Relaxed point defects in HfMgNa2Te4 (P2/m)

Each is one defect in a periodic cell, named by the atoms that it adds and removes. Nearby atoms may have rearranged, and its site needn't be the most stable one. Unless it was free, the lattice is the bulk crystal's, which may come from another functional.

Hf in place of one Te atom (Hf7Mg6Na12Te23, charge +4), loosely relaxed in r2SCAN+rVV10:
48
Lattice="7.3287 -8.3868 -0.0021 2.414 8.3868 -7.3821 4.9147 8.3868 7.38" pbc="T T T"
Hf 9.623 0.001 -7.194
Te 7.34 4.75 -5.831
Te 3.486 6.218 -5.645
Na 5.064 8.313 -3.925
Na 8.538 -2.015 -3.808
Na 8.334 2.151 -3.647
Na 4.822 4.15 -3.596
Na 12.136 4.238 -3.55
Na 8.703 6.095 -3.404
Te 6.186 -2.295 -2.068
Te 10.12 -0.054 -1.98
Te 6.154 10.408 -1.677
Te 2.337 4.377 -1.614
Te 6.179 6.22 -1.604
Te 13.498 6.357 -1.592
Te 9.698 8.272 -1.57
Te 9.611 3.965 -1.475
Te 6 1.846 -1.273
Te 2.663 0.047 -1.162
Mg 3.055 -2.502 -0.152
Hf 8.216 0.562 -0.183
Mg 10.886 10.427 -0.098
Hf 7.303 -4.208 -0.048
Mg 11.198 2.074 0.039
Mg 3.764 6.313 0.025
Hf 7.194 12.54 0.015
Hf 5.608 -0.866 0.082
Mg 3.347 2.497 0.109
Mg 10.943 6.253 0.075
Hf 7.298 8.396 0.063
Hf 7.302 4.302 0.183
Te 8.102 -1.749 1.45
Te 12.217 4.189 1.651
Te 4.912 8.355 1.691
Te 12.169 8.489 1.696
Te 8.497 10.505 1.66
Te 8.339 -6.151 1.785
Te 4.864 4.144 1.779
Te 8.475 6.319 1.76
Te 8.542 2.239 1.921
Na 9.757 -0.014 3.743
Na 6.088 1.902 3.69
Na 9.681 8.448 3.707
Na 6.143 10.508 3.743
Na 9.682 4.121 3.765
Na 6.123 6.339 3.79
Te 7.132 3.98 5.606
Te 11.094 2.062 5.79

Hf in place of one Te atom (Hf7Mg6Na12Te23, charge +3, atomic moments summing to 0.4 μB), relaxed in r2SCAN+rVV10:
48
Lattice="7.3287 -8.3868 -0.0021 2.414 8.3868 -7.3821 4.9147 8.3868 7.38" pbc="T T T"
Hf 9.637 0.03 -7.214
Te 7.318 4.769 -5.912
Te 3.477 6.232 -5.658
Na 5.011 8.329 -3.85
Na 8.536 -2.082 -3.803
Na 4.826 0.081 -3.674
Na 8.397 2.127 -3.563
Na 4.913 4.161 -3.629
Na 12.181 4.271 -3.577
Na 8.599 6.206 -3.462
Te 6.35 -2.061 -1.825
Te 9.981 -0.032 -1.828
Te 6.115 10.406 -1.672
Te 9.67 4.122 -1.552
Te 2.44 4.276 -1.616
Te 6.135 6.254 -1.578
Te 9.693 8.319 -1.598
Te 6.197 14.768 -1.599
Te 2.633 0.016 -1.263
Te 6.05 1.941 -1.305
Mg 2.893 -2.599 -0.257
Mg 10.891 10.433 -0.145
Hf 7.435 -4.16 -0.047
Hf 7.921 0.214 -0.035
Mg 11.051 2.056 -0.008
Mg 10.949 6.303 0.034
Hf 7.168 12.51 -0.02
Hf 7.352 4.252 0.111
Mg 3.718 6.321 0.126
Hf 7.302 8.377 0.065
Mg 3.512 2.4 0.205
Hf 5.17 -0.853 0.323
Te 12.2 4.19 1.617
Te 8.53 10.539 1.629
Te 8.385 -1.985 1.695
Te 8.512 6.324 1.744
Te 4.95 8.418 1.707
Te 12.199 8.515 1.697
Te 8.383 -6.179 1.775
Te 8.578 2.182 1.809
Te 4.93 4.224 1.78
Na 5.952 1.724 3.424
Na 6.139 6.368 3.746
Na 6.153 10.53 3.726
Na 9.797 0.031 3.772
Na 9.776 4.231 3.773
Te 7.072 3.888 5.47
Te 11.102 2.134 5.804

Hf in place of one Na atom (Hf7Mg6Na11Te24, charge +3), relaxed in r2SCAN+rVV10:
48
Lattice="7.3287 -8.3868 -0.0021 2.414 8.3868 -7.3821 4.9147 8.3868 7.38" pbc="T T T"
Hf 2.438 8.367 -7.331
Te 3.566 6.291 -5.655
Te 7.4 0.134 -5.511
Te 10.843 2.129 -5.529
Te 7.447 4.133 -5.483
Na 8.429 -2.262 -3.678
Hf 8.538 2.098 -3.696
Na 4.735 4.196 -3.665
Na 8.646 6.459 -3.708
Na 5.009 8.386 -3.727
Te 9.633 0.066 -1.908
Te 6.235 2.069 -1.863
Te 9.677 4.063 -1.878
Te 6.181 6.292 -1.733
Te 6.2 10.52 -1.704
Te 6.07 -2.17 -1.58
Te 2.338 0.075 -1.563
Te 13.468 6.345 -1.56
Te 9.798 8.393 -1.553
Te 2.377 4.165 -1.545
Mg 11.063 2.06 -0.079
Hf 7.31 4.217 -0.058
Hf 7.303 8.411 -0.068
Hf 7.328 -4.165 0.023
Mg 3.56 -2.035 0.017
Hf 7.337 -0.022 -0.033
Mg 3.666 2.098 0
Mg 3.777 6.23 -0.021
Mg 10.993 6.284 -0.013
Mg 10.931 10.523 0.07
Hf 7.364 12.56 0.057
Te 4.96 0.03 1.539
Te 8.557 2.093 1.492
Te 12.199 4.192 1.541
Te 8.526 6.238 1.547
Te 8.593 -2.018 1.571
Te 4.998 4.121 1.559
Te 4.929 8.352 1.556
Te 8.464 10.45 1.693
Na 9.822 0.07 3.696
Na 6.238 2.077 3.688
Na 9.766 4.133 3.668
Na 2.597 4.321 3.663
Na 6.126 6.288 3.686
Na 9.648 8.262 3.714
Na 6.012 10.503 3.688
Te 7.325 4.231 5.816
Te 11.02 2.105 5.879

Hf in place of one Mg atom (Hf7Mg5Na12Te24, charge +2), loosely relaxed in r2SCAN+rVV10:
48
Lattice="7.3287 -8.3868 -0.0021 2.414 8.3868 -7.3821 4.9147 8.3868 7.38" pbc="T T T"
Te 3.623 6.312 -5.754
Te 7.381 4.178 -5.73
Na 8.54 -2.098 -3.738
Na 8.542 2.092 -3.688
Na 4.882 4.222 -3.737
Na 8.537 6.293 -3.654
Na 12.179 4.232 -3.642
Na 4.864 8.365 -3.645
Te 6.174 -2.097 -1.653
Te 9.697 0.012 -1.655
Te 6.157 10.492 -1.656
Te 6.186 14.696 -1.657
Te 2.416 0.042 -1.616
Te 6.098 2.093 -1.641
Te 2.413 4.184 -1.598
Te 9.692 4.154 -1.635
Te 6.128 6.275 -1.636
Te 9.734 8.36 -1.596
Hf 7.251 -4.171 0.004
Mg 3.676 -2.149 -0.019
Hf 7.41 -0.011 -0.011
Hf 3.665 2.096 -0.006
Mg 11.002 2.088 0.025
Hf 7.394 4.232 -0.02
Mg 3.66 6.343 0.016
Mg 10.996 6.289 -0.005
Hf 7.317 8.407 -0.016
Hf 14.593 8.354 0.011
Mg 10.99 10.494 -0.036
Hf 7.344 12.57 0.011
Te 8.488 -2.093 1.647
Te 4.918 0.013 1.594
Te 1.232 2.104 1.635
Te 8.479 2.098 1.644
Te 4.914 4.152 1.611
Te 12.259 4.22 1.589
Te 4.931 8.38 1.624
Te 12.296 8.429 1.629
Te 8.506 10.483 1.647
Te 8.478 6.273 1.652
Na 9.805 8.358 3.632
Na 6.099 10.504 3.635
Na 9.782 0.014 3.695
Na 6.154 2.077 3.741
Na 9.793 4.181 3.684
Na 6.125 6.289 3.687
Te 11.102 2.101 5.732
Te 7.315 4.202 5.753

Mg in place of one Na atom (Hf12Mg13Na23Te48, charge +1), relaxed in r2SCAN+rVV10:
96
Lattice="9.7426 -8.3868 -7.3842 9.7426 8.3868 -7.3842 2.5007 0 14.762" pbc="T T T"
Te 19.417 0.077 -9.137
Te 15.952 2.1 -9.138
Te 12.133 -4.227 -8.956
Te 15.892 -2.104 -9.045
Te 12.117 -0.02 -9.014
Te 12.115 4.218 -9.011
Hf 9.758 -4.179 -7.359
Mg 13.408 -2.096 -7.384
Hf 9.742 0.009 -7.368
Hf 17.06 -0.004 -7.405
Mg 13.37 2.099 -7.441
Hf 9.74 4.195 -7.365
Te 14.7 -4.171 -5.752
Te 18.272 -2.067 -5.785
Te 14.683 0.035 -5.813
Te 14.683 4.161 -5.812
Te 10.925 -2.081 -5.718
Te 10.913 2.101 -5.727
Te 10.919 6.281 -5.713
Te 10.867 -6.286 -5.627
Mg 8.537 -6.286 -3.692
Na 12.248 -4.16 -3.698
Na 15.899 -2.069 -3.7
Na 8.55 -2.036 -3.689
Na 12.217 0.016 -3.691
Na 19.53 0.019 -3.691
Na 8.537 2.107 -3.683
Na 15.909 2.089 -3.689
Na 12.222 4.188 -3.691
Na 8.518 6.245 -3.693
Te 9.679 -4.266 -1.754
Te 6.153 -2.081 -1.666
Te 13.502 -2.083 -1.668
Te 6.159 2.099 -1.652
Te 13.51 2.102 -1.652
Te 2.393 0.035 -1.573
Te 9.739 0.006 -1.622
Te 17.08 -0.003 -1.575
Te 9.737 4.2 -1.625
Mg 10.997 -6.288 -0.042
Hf 7.315 -4.181 -0.026
Hf 14.668 -4.196 -0.023
Mg 3.665 -2.094 0.002
Mg 11.018 -2.091 -0.048
Mg 18.301 -2.099 0.043
Hf 0.02 -0.003 0.027
Hf 7.333 0.005 -0.014
Hf 14.65 0.008 0.013
Mg 11.003 2.103 0.001
Mg 18.322 2.103 0.035
Hf 7.333 4.192 -0.015
Hf 14.653 4.193 0.013
Mg 11.018 6.291 -0.05
Mg 3.703 2.1 0.058
Te 8.509 -6.284 1.603
Te 12.241 -4.188 1.571
Te 8.529 -2.123 1.597
Te 4.957 -0.017 1.63
Te 12.262 -0.005 1.617
Te 8.505 2.1 1.64
Te 12.262 4.206 1.618
Te 15.816 -2.105 1.658
Te 19.639 0.083 1.745
Te 15.826 2.098 1.665
Na 13.41 -6.298 3.682
Na 9.802 -4.204 3.688
Na 17.092 -4.2 3.687
Na 6.155 -2.134 3.685
Na 13.419 -2.132 3.69
Na 2.502 -0.026 3.687
Na 9.788 -0.004 3.683
Na 17.071 -0.026 3.69
Na 6.144 2.096 3.692
Na 13.431 2.098 3.685
Na 9.789 4.213 3.697
Na 17.071 4.21 3.691
Na 13.415 6.317 3.692
Te 3.761 -2.102 5.717
Te 3.747 2.099 5.71
Te 11.072 2.103 5.739
Te 11.069 -6.285 5.779
Te 7.342 -4.19 5.805
Te 11.047 -2.118 5.78
Te 7.313 -0.006 5.756
Te 7.316 4.202 5.758
Te 11.046 6.322 5.786
Mg 8.557 -2.09 7.426
Hf 4.925 0.008 7.361
Mg 8.571 2.098 7.377
Te 6.07 -2.083 9.044
Te 2.495 -0.001 8.954
Te 9.837 0.005 9.001
Te 6.065 2.097 9.029
Te 9.834 4.195 9.005
Te 9.9 -4.26 9.133
Na 7.365 0.009 11.066

Mg in place of one Hf atom (Hf11Mg13Na24Te48, charge -2), relaxed in r2SCAN+rVV10:
96
Lattice="9.7426 -8.3868 -7.3842 9.7426 8.3868 -7.3842 2.5007 0 14.762" pbc="T T T"
Te 12.148 -4.162 -9.026
Te 15.908 -2.096 -9.026
Te 12.149 -0.001 -9.018
Te 19.468 0 -9
Te 15.912 2.095 -9.029
Te 12.147 4.157 -9.022
Mg 13.388 -2.1 -7.383
Hf 9.743 -0.001 -7.384
Hf 17.079 0 -7.384
Mg 13.39 2.096 -7.383
Hf 9.747 4.268 -7.384
Te 14.685 -4.206 -5.777
Te 14.684 -0.001 -5.77
Te 14.684 4.206 -5.778
Te 10.95 -6.224 -5.701
Te 10.917 -2.087 -5.747
Te 18.259 -2.09 -5.727
Te 10.916 2.084 -5.747
Te 18.253 2.088 -5.722
Te 10.943 6.22 -5.695
Na 8.543 -6.318 -3.749
Na 4.889 -4.194 -3.694
Na 12.182 -4.179 -3.723
Na 8.56 -2.09 -3.692
Na 15.864 -2.111 -3.713
Na 4.855 -0.001 -3.663
Na 12.181 -0.001 -3.721
Na 8.56 2.086 -3.693
Na 15.86 2.11 -3.712
Na 4.888 4.193 -3.695
Na 12.182 4.176 -3.723
Na 8.528 6.329 -3.739
Na 19.568 0 -3.625
Te 13.472 -2.096 -1.668
Te 17.022 -0.002 -1.651
Te 13.471 2.096 -1.669
Te 9.723 -4.206 -1.618
Te 6.172 -2.102 -1.636
Te 2.463 -0.005 -1.642
Te 9.727 -0.003 -1.608
Te 6.173 2.102 -1.637
Te 9.721 4.203 -1.621
Mg 10.992 -6.292 -0.001
Hf 7.334 -4.196 0.012
Hf 14.653 -4.197 -0.021
Mg 3.589 -2.068 -0.015
Mg 10.995 -2.107 -0.004
Mg 18.394 -2.069 0.012
Mg 0.001 -0.002 -0.001
Hf 7.312 -0.001 0.013
Hf 14.677 -0.001 -0.021
Mg 3.591 2.065 -0.021
Mg 10.993 2.104 -0.005
Mg 18.398 2.066 0.005
Hf 7.334 4.195 0.014
Hf 14.653 4.194 -0.02
Mg 10.995 6.289 -0.007
Te 12.265 -4.206 1.612
Te 15.814 -2.104 1.63
Te 4.965 0 1.641
Te 12.26 0 1.599
Te 19.523 0.002 1.631
Te 15.816 2.101 1.629
Te 12.263 4.203 1.61
Te 8.518 -2.099 1.66
Te 8.516 2.095 1.661
Na 2.421 -0.002 3.617
Na 13.461 -6.331 3.728
Na 9.805 -4.179 3.716
Na 6.134 -2.109 3.699
Na 13.426 -2.088 3.685
Na 9.806 -0.001 3.715
Na 17.131 0 3.657
Na 6.125 2.109 3.705
Na 13.426 2.088 3.685
Na 9.804 4.175 3.717
Na 13.44 6.312 3.74
Te 11.047 -6.222 5.687
Te 3.736 -2.089 5.714
Te 11.071 -2.085 5.74
Te 3.729 2.088 5.719
Te 11.071 2.085 5.74
Te 11.037 6.221 5.694
Te 7.302 -4.207 5.771
Te 7.306 -0.001 5.761
Te 7.302 4.204 5.769
Hf 12.246 -4.27 7.374
Mg 8.596 -2.099 7.376
Hf 4.91 -0.002 7.376
Mg 8.599 2.097 7.376
Te 9.844 -4.16 9.011
Te 6.075 -2.098 9.023
Te 2.52 -0.002 8.991
Te 9.838 -0.002 9.01
Te 6.081 2.095 9.019
Te 9.844 4.159 9.014

One Na vacancy (Hf12Mg12Na23Te48, charge -1), relaxed in r2SCAN+rVV10:
95
Lattice="9.7426 -8.3868 -7.3842 9.7426 8.3868 -7.3842 2.5007 0 14.762" pbc="T T T"
Te 12.149 -4.2 -9.001
Te 15.907 -2.096 -9.033
Te 12.137 -0.003 -9.003
Te 19.459 0 -8.984
Te 15.906 2.095 -9.034
Te 12.146 4.191 -9.005
Hf 9.76 -4.229 -7.369
Mg 13.415 -2.093 -7.38
Hf 9.747 0 -7.387
Hf 17.096 0 -7.39
Mg 13.413 2.09 -7.381
Hf 9.759 4.221 -7.371
Te 14.672 -4.2 -5.768
Te 14.674 0 -5.767
Te 14.676 4.197 -5.77
Te 10.931 -6.314 -5.725
Te 10.922 -2.106 -5.735
Te 18.238 -2.102 -5.725
Te 10.924 2.103 -5.733
Te 18.237 2.099 -5.725
Te 10.929 6.305 -5.728
Na 8.57 -6.314 -3.689
Na 12.182 -4.25 -3.691
Na 8.553 -2.096 -3.692
Na 15.842 -2.092 -3.698
Na 12.2 -0.001 -3.695
Na 19.52 -0.001 -3.679
Na 8.557 2.09 -3.689
Na 15.843 2.09 -3.697
Na 12.214 4.25 -3.695
Na 8.574 6.314 -3.688
Te 6.162 -2.103 -1.659
Te 13.473 -2.104 -1.653
Te 6.162 2.103 -1.659
Te 13.475 2.102 -1.651
Te 9.72 -4.2 -1.614
Te 2.402 -0.007 -1.639
Te 9.726 -0.003 -1.618
Te 17.04 -0.001 -1.623
Te 9.722 4.198 -1.615
Mg 10.99 -6.304 -0.007
Hf 7.329 -4.194 0.002
Hf 14.639 -4.221 -0.019
Mg 3.667 -2.085 0.005
Mg 10.985 -2.094 -0.002
Mg 18.317 -2.104 -0.007
Hf 0.031 -0.006 0.027
Hf 7.303 -0.001 0.006
Hf 14.653 -0.003 -0.004
Mg 3.666 2.077 0.007
Mg 10.983 2.091 -0.005
Mg 18.318 2.099 -0.008
Hf 7.327 4.193 0.002
Hf 14.639 4.226 -0.02
Mg 10.99 6.305 -0.009
Te 12.257 -4.196 1.616
Te 15.822 -2.1 1.638
Te 4.939 -0.002 1.601
Te 12.269 -0.001 1.616
Te 19.585 -0.002 1.605
Te 15.824 2.098 1.634
Te 12.253 4.196 1.613
Te 8.492 -2.096 1.652
Te 8.491 2.094 1.651
Na 13.459 -6.285 3.69
Na 9.791 -4.197 3.703
Na 17.115 -4.189 3.674
Na 6.083 -2.074 3.687
Na 13.45 -2.108 3.697
Na 9.788 0 3.702
Na 17.114 -0.001 3.671
Na 6.082 2.072 3.686
Na 13.452 2.104 3.681
Na 9.781 4.187 3.698
Na 17.108 4.191 3.672
Na 13.45 6.277 3.678
Te 11.075 -6.3 5.729
Te 3.726 -2.074 5.724
Te 11.076 -2.102 5.737
Te 3.727 2.08 5.725
Te 11.078 2.099 5.734
Te 11.072 6.293 5.727
Te 7.302 -4.191 5.752
Te 7.315 -0.001 5.765
Te 7.3 4.188 5.752
Hf 4.884 0.003 7.35
Mg 8.583 -2.103 7.379
Mg 8.583 2.102 7.378
Te 9.855 -4.201 9.005
Te 6.086 -2.089 9.023
Te 2.512 0.001 9.017
Te 9.859 -0.001 8.993
Te 6.086 2.091 9.024
Te 9.856 4.197 9.005
Na 7.381 0 11.053

Na in place of one Mg atom (Hf12Mg11Na25Te48, charge -1), relaxed in r2SCAN+rVV10:
96
Lattice="9.7426 -8.3868 -7.3842 9.7426 8.3868 -7.3842 2.5007 0 14.762" pbc="T T T"
Na 14.632 0 -11.083
Te 12.073 -4.092 -9.084
Te 15.903 -2.092 -9.029
Te 12.135 0.009 -8.995
Te 19.463 0.012 -9.013
Te 15.898 2.098 -9.021
Te 12.135 4.189 -8.997
Hf 9.79 -4.2 -7.411
Mg 13.408 -2.109 -7.385
Hf 17.083 0.002 -7.376
Mg 13.408 2.099 -7.382
Te 14.681 0.005 -5.769
Te 14.678 4.192 -5.77
Te 10.826 -6.293 -5.706
Te 14.734 -4.1 -5.69
Te 10.915 -2.093 -5.735
Te 18.274 -2.082 -5.742
Te 10.919 2.097 -5.741
Te 18.25 2.099 -5.726
Te 10.912 6.293 -5.736
Na 8.482 -6.296 -3.697
Na 4.896 -4.192 -3.698
Na 12.198 -4.214 -3.715
Na 8.536 -2.094 -3.69
Na 15.899 -2.052 -3.675
Na 4.872 0.012 -3.671
Na 12.186 0.002 -3.678
Na 19.533 0 -3.681
Na 8.594 2.093 -3.687
Na 15.847 2.097 -3.694
Na 4.868 4.181 -3.667
Na 12.175 4.196 -3.687
Na 8.536 6.294 -3.689
Te 13.493 -2.096 -1.658
Te 2.33 -0.099 -1.703
Te 6.253 2.098 -1.684
Te 9.714 -4.205 -1.632
Te 6.157 -2.096 -1.646
Te 9.725 -0.02 -1.599
Te 17.05 0.017 -1.616
Te 13.478 2.102 -1.647
Te 9.724 4.218 -1.601
Mg 10.989 -6.288 -0.012
Hf 7.338 -4.192 0.009
Hf 14.658 -4.189 -0.005
Mg 3.663 -2.079 0.002
Mg 10.993 -2.101 -0.012
Mg 18.32 -2.101 0.006
Hf 0.045 0.013 -0.032
Hf 7.284 0.012 0.029
Hf 14.656 0.002 -0.005
Na 3.663 2.089 -0.019
Mg 10.969 2.1 -0.031
Mg 18.345 2.099 0.024
Hf 7.283 4.186 0.031
Hf 14.658 4.2 -0.003
Mg 10.995 6.299 -0.01
Te 12.266 -4.2 1.61
Te 8.533 -2.108 1.64
Te 15.822 -2.096 1.647
Te 12.263 0.02 1.606
Te 19.591 -0.02 1.592
Te 15.835 2.098 1.639
Te 12.262 4.18 1.609
Te 4.998 -0.092 1.699
Te 8.508 2.098 1.659
Na 13.463 -6.282 3.707
Na 9.799 -4.187 3.693
Na 6.17 -2.145 3.702
Na 13.413 -2.045 3.665
Na 2.464 0.011 3.667
Na 9.782 -0.001 3.682
Na 6.111 2.107 3.67
Na 13.466 2.1 3.688
Na 9.772 4.199 3.685
Na 13.401 6.241 3.675
Te 11.064 -6.284 5.718
Te 3.754 -2.091 5.725
Te 11.043 -2.081 5.736
Te 3.744 2.099 5.729
Te 11.067 2.099 5.721
Te 11.035 6.277 5.741
Te 7.311 -4.21 5.769
Te 7.308 0.011 5.761
Te 7.309 4.189 5.765
Mg 8.58 -2.086 7.387
Hf 4.914 0.001 7.378
Hf 12.234 0.002 7.372
Mg 8.584 2.101 7.389
Hf 12.234 4.193 7.374
Te 9.85 -4.167 8.978
Te 6.075 -2.091 9.032
Te 2.523 0.011 8.998
Te 9.855 0.017 9.01
Te 6.085 2.098 9.029
Te 9.854 4.184 9.013
